Relaxed surfaces of GaCu4 (I4/m)

Miller indices refer to the conventional cell with roughly a = 5.7 Å, c = 3.6 Å. A slab's termination, or an adsorbate's site, needn't be the most stable one. Unless it was free, the lattice is the bulk crystal's, which may come from another functional.

A (121) slab (20 Cu and 5 Ga atoms), relaxed in r2SCAN:
25
Lattice="4.4451 0 0 -2.1867 6.4364 0 0 0 22.5597" pbc="T T F"
Ga 3.695 1.257 6.939
Cu 1.483 2.547 7.111
Cu -0.741 3.832 7.115
Cu 1.495 5.134 7.129
Cu -0.728 6.421 7.117
Cu 2.958 0.022 9.177
Cu 0.743 1.265 9.212
Cu 2.964 2.548 9.205
Ga 0.759 3.84 9.18
Cu -1.442 5.146 9.172
Ga 0 0 11.28
Cu 2.244 1.286 11.292
Cu 0.011 2.587 11.284
Cu 2.248 3.849 11.276
Cu 0.015 5.15 11.267
Cu 1.515 5.171 13.348
Cu 3.7 1.29 13.388
Ga 1.499 2.596 13.379
Cu -0.706 3.889 13.355
Cu -0.699 6.415 13.383
Cu 2.986 0.016 15.442
Cu 0.763 1.303 15.431
Cu 2.999 2.604 15.445
Cu 0.775 3.889 15.449
Ga -1.437 5.179 15.62

A (121) slab with H added as an adsorbate (40 Cu, 10 Ga and 1 H atoms), relaxed in r2SCAN with the first 30 atoms held:
51
Lattice="2.2583 6.4364 0 -8.8901 0 0 0 0 22.5597" pbc="T T F"
Ga -5.195 1.257 5.689
Ga -0.75 1.257 5.689
Cu -7.407 2.547 5.861
Cu -2.962 2.547 5.861
Cu -5.186 3.832 5.865
Cu -0.741 3.832 5.865
Cu -2.95 5.134 5.879
Cu 1.495 5.134 5.879
Cu -5.173 6.421 5.867
Cu -0.728 6.421 5.867
Cu -5.932 0.022 7.927
Cu -1.487 0.022 7.927
Ga -3.686 3.84 7.93
Ga 0.759 3.84 7.93
Cu -5.887 5.146 7.922
Cu -1.442 5.146 7.922
Cu -8.147 1.265 7.962
Cu -3.702 1.265 7.962
Cu -5.926 2.548 7.955
Cu -1.481 2.548 7.955
Ga -4.445 0 10.03
Ga 0 0 10.03
Cu -6.647 1.286 10.042
Cu -2.201 1.286 10.042
Cu -4.434 2.587 10.034
Cu 0.011 2.587 10.034
Cu -6.642 3.849 10.026
Cu -2.197 3.849 10.026
Cu -4.43 5.15 10.017
Cu 0.015 5.15 10.017
Cu -2.958 0 12.143
Ga -7.391 2.6 12.113
Ga -2.952 2.597 12.092
Cu -5.14 3.893 12.124
Cu -0.725 3.883 12.133
Cu -2.938 5.154 12.116
Cu 1.512 5.175 12.089
Cu -5.152 6.429 12.119
Cu -5.178 1.293 12.151
Cu -0.76 1.311 12.154
Cu -5.913 0.017 14.18
Cu -1.431 0.003 14.181
Cu -8.139 1.312 14.17
Cu -3.682 1.326 14.226
Cu -5.932 2.604 14.18
Cu 0.759 3.89 14.194
Cu -1.468 2.622 14.26
Cu -3.674 3.888 14.267
Ga -1.425 5.231 14.328
Ga -5.876 5.182 14.355
H -2.976 2.573 15.151

A (121) slab with H added as an adsorbate (40 Cu, 10 Ga and 1 H atoms), relaxed in r2SCAN with the first 30 atoms held:
51
Lattice="2.2583 6.4364 0 -8.8901 0 0 0 0 22.5597" pbc="T T F"
Ga -5.195 1.257 5.689
Ga -0.75 1.257 5.689
Cu -7.407 2.547 5.861
Cu -2.962 2.547 5.861
Cu -5.186 3.832 5.865
Cu -0.741 3.832 5.865
Cu -2.95 5.134 5.879
Cu 1.495 5.134 5.879
Cu -5.173 6.421 5.867
Cu -0.728 6.421 5.867
Cu -5.932 0.022 7.927
Cu -1.487 0.022 7.927
Ga -3.686 3.84 7.93
Ga 0.759 3.84 7.93
Cu -5.887 5.146 7.922
Cu -1.442 5.146 7.922
Cu -8.147 1.265 7.962
Cu -3.702 1.265 7.962
Cu -5.926 2.548 7.955
Cu -1.481 2.548 7.955
Ga -4.445 0 10.03
Ga 0 0 10.03
Cu -6.647 1.286 10.042
Cu -2.201 1.286 10.042
Cu -4.434 2.587 10.034
Cu 0.011 2.587 10.034
Cu -6.642 3.849 10.026
Cu -2.197 3.849 10.026
Cu -4.43 5.15 10.017
Cu 0.015 5.15 10.017
Cu -5.179 1.301 12.128
Cu -0.745 1.286 12.13
Ga -7.392 2.593 12.126
Cu -5.135 3.896 12.096
Cu -0.704 3.896 12.109
Cu 1.511 5.146 12.122
Cu -2.937 5.188 12.082
Cu -0.7 6.423 12.119
Cu -7.419 0.005 12.161
Ga -2.914 2.6 12.152
Cu -5.903 0.038 14.182
Cu -8.126 1.299 14.226
Cu -3.674 1.32 14.18
Cu -5.856 2.618 14.176
Cu -3.653 3.903 14.193
Cu 0.78 6.424 14.173
Cu -1.436 2.604 14.259
Cu 0.776 3.886 14.271
Ga -1.463 5.219 14.339
Ga -5.874 5.186 14.351
H 0.082 2.553 15.135

A (121) slab with H added as an adsorbate (40 Cu, 10 Ga and 1 H atoms), relaxed in r2SCAN with the first 30 atoms held:
51
Lattice="2.2583 6.4364 0 -8.8901 0 0 0 0 22.5597" pbc="T T F"
Ga -5.195 1.257 5.689
Ga -0.75 1.257 5.689
Cu -7.407 2.547 5.861
Cu -2.962 2.547 5.861
Cu -5.186 3.832 5.865
Cu -0.741 3.832 5.865
Cu -2.95 5.134 5.879
Cu 1.495 5.134 5.879
Cu -5.173 6.421 5.867
Cu -0.728 6.421 5.867
Cu -5.932 0.022 7.927
Cu -1.487 0.022 7.927
Ga -3.686 3.84 7.93
Ga 0.759 3.84 7.93
Cu -5.887 5.146 7.922
Cu -1.442 5.146 7.922
Cu -8.147 1.265 7.962
Cu -3.702 1.265 7.962
Cu -5.926 2.548 7.955
Cu -1.481 2.548 7.955
Ga -4.445 0 10.03
Ga 0 0 10.03
Cu -6.647 1.286 10.042
Cu -2.201 1.286 10.042
Cu -4.434 2.587 10.034
Cu 0.011 2.587 10.034
Cu -6.642 3.849 10.026
Cu -2.197 3.849 10.026
Cu -4.43 5.15 10.017
Cu 0.015 5.15 10.017
Cu -5.181 1.297 12.121
Cu -0.74 1.29 12.098
Ga -2.929 2.592 12.141
Cu -5.144 3.889 12.09
Cu -0.712 3.877 12.114
Cu -2.933 5.188 12.081
Cu 1.518 5.191 12.111
Cu -7.412 0.002 12.155
Ga -7.4 2.59 12.151
Cu -0.681 6.416 12.152
Cu -5.908 0.025 14.182
Cu -8.134 1.318 14.238
Cu -3.709 1.308 14.174
Cu -5.891 2.601 14.19
Cu -1.437 2.623 14.247
Cu -3.656 3.889 14.181
Cu 0.796 3.943 14.188
Cu -1.445 0.048 14.256
Ga -5.849 5.158 14.328
Ga -1.435 5.194 14.345
H -0.722 1.356 15.137

A (121) slab with S added as an adsorbate (40 Cu, 10 Ga and 1 S atoms), relaxed in r2SCAN with the first 30 atoms held:
51
Lattice="2.2583 6.4364 0 -8.8901 0 0 0 0 22.5597" pbc="T T F"
Ga -5.195 1.257 5.689
Ga -0.75 1.257 5.689
Cu -7.407 2.547 5.861
Cu -2.962 2.547 5.861
Cu -5.186 3.832 5.865
Cu -0.741 3.832 5.865
Cu -2.95 5.134 5.879
Cu 1.495 5.134 5.879
Cu -5.173 6.421 5.867
Cu -0.728 6.421 5.867
Cu -5.932 0.022 7.927
Cu -1.487 0.022 7.927
Ga -3.686 3.84 7.93
Ga 0.759 3.84 7.93
Cu -5.887 5.146 7.922
Cu -1.442 5.146 7.922
Cu -8.147 1.265 7.962
Cu -3.702 1.265 7.962
Cu -5.926 2.548 7.955
Cu -1.481 2.548 7.955
Ga -4.445 0 10.03
Ga 0 0 10.03
Cu -6.647 1.286 10.042
Cu -2.201 1.286 10.042
Cu -4.434 2.587 10.034
Cu 0.011 2.587 10.034
Cu -6.642 3.849 10.026
Cu -2.197 3.849 10.026
Cu -4.43 5.15 10.017
Cu 0.015 5.15 10.017
Cu -5.188 1.298 12.133
Cu -0.728 1.3 12.133
Ga -7.404 2.601 12.128
Cu -5.145 3.875 12.087
Cu -0.706 3.895 12.128
Cu -2.936 5.172 12.074
Cu 1.508 5.153 12.143
Cu -0.694 6.427 12.121
Cu -7.409 0.003 12.153
Ga -2.91 2.587 12.155
Cu -5.884 0.009 14.183
Cu -1.485 0.042 14.185
Cu -8.078 1.219 14.232
Cu -3.71 1.322 14.187
Cu -5.877 2.602 14.188
Cu -3.685 3.903 14.189
Cu -1.521 2.621 14.289
Cu 0.802 3.973 14.303
Ga -5.853 5.161 14.308
Ga -1.472 5.244 14.324
S 0.082 2.514 15.835

A (121) slab with S added as an adsorbate (40 Cu, 10 Ga and 1 S atoms), relaxed in r2SCAN with the first 30 atoms held:
51
Lattice="2.2583 6.4364 0 -8.8901 0 0 0 0 22.5597" pbc="T T F"
Ga -5.195 1.257 5.689
Ga -0.75 1.257 5.689
Cu -7.407 2.547 5.861
Cu -2.962 2.547 5.861
Cu -5.186 3.832 5.865
Cu -0.741 3.832 5.865
Cu -2.95 5.134 5.879
Cu 1.495 5.134 5.879
Cu -5.173 6.421 5.867
Cu -0.728 6.421 5.867
Cu -5.932 0.022 7.927
Cu -1.487 0.022 7.927
Ga -3.686 3.84 7.93
Ga 0.759 3.84 7.93
Cu -5.887 5.146 7.922
Cu -1.442 5.146 7.922
Cu -8.147 1.265 7.962
Cu -3.702 1.265 7.962
Cu -5.926 2.548 7.955
Cu -1.481 2.548 7.955
Ga -4.445 0 10.03
Ga 0 0 10.03
Cu -6.647 1.286 10.042
Cu -2.201 1.286 10.042
Cu -4.434 2.587 10.034
Cu 0.011 2.587 10.034
Cu -6.642 3.849 10.026
Cu -2.197 3.849 10.026
Cu -4.43 5.15 10.017
Cu 0.015 5.15 10.017
Cu -0.734 1.291 12.139
Ga -7.406 2.584 12.145
Ga -2.926 2.606 12.117
Cu -5.165 3.85 12.135
Cu -0.698 3.901 12.137
Cu 1.502 5.135 12.127
Cu -2.946 5.188 12.076
Cu -5.153 6.434 12.131
Cu -0.71 6.43 12.101
Cu -5.2 1.31 12.16
Cu -5.886 0.006 14.198
Cu -1.503 0.007 14.158
Cu -8.186 1.227 14.238
Cu -3.67 1.312 14.168
Cu -1.474 2.6 14.201
Cu -3.656 3.895 14.192
Cu -5.857 2.601 14.309
Cu 0.746 3.927 14.31
Ga -5.854 5.175 14.273
Ga -1.465 5.197 14.353
S -7.455 2.477 15.875

A (121) slab with S added as an adsorbate (40 Cu, 10 Ga and 1 S atoms), relaxed in r2SCAN with the first 30 atoms held:
51
Lattice="2.2583 6.4364 0 -8.8901 0 0 0 0 22.5597" pbc="T T F"
Ga -5.195 1.257 5.689
Ga -0.75 1.257 5.689
Cu -7.407 2.547 5.861
Cu -2.962 2.547 5.861
Cu -5.186 3.832 5.865
Cu -0.741 3.832 5.865
Cu -2.95 5.134 5.879
Cu 1.495 5.134 5.879
Cu -5.173 6.421 5.867
Cu -0.728 6.421 5.867
Cu -5.932 0.022 7.927
Cu -1.487 0.022 7.927
Ga -3.686 3.84 7.93
Ga 0.759 3.84 7.93
Cu -5.887 5.146 7.922
Cu -1.442 5.146 7.922
Cu -8.147 1.265 7.962
Cu -3.702 1.265 7.962
Cu -5.926 2.548 7.955
Cu -1.481 2.548 7.955
Ga -4.445 0 10.03
Ga 0 0 10.03
Cu -6.647 1.286 10.042
Cu -2.201 1.286 10.042
Cu -4.434 2.587 10.034
Cu 0.011 2.587 10.034
Cu -6.642 3.849 10.026
Cu -2.197 3.849 10.026
Cu -4.43 5.15 10.017
Cu 0.015 5.15 10.017
Cu -0.72 1.304 12.133
Ga -7.372 2.608 12.137
Ga -2.952 2.581 12.137
Cu -5.162 3.882 12.113
Cu -0.701 3.89 12.058
Cu -2.938 5.187 12.124
Cu 1.5 5.197 12.059
Cu -5.128 6.427 12.138
Cu -2.974 0.01 12.163
Cu -5.195 1.299 12.172
Cu -1.457 0.049 14.181
Cu -8.146 1.343 14.192
Cu -1.425 2.618 14.183
Cu -3.656 3.919 14.185
Cu 0.756 3.935 14.165
Cu -3.64 1.337 14.271
Cu -5.933 2.732 14.273
Ga -5.913 5.242 14.3
Ga -1.414 5.159 14.296
Cu -3.672 6.434 14.288
S -5.207 1.411 15.86
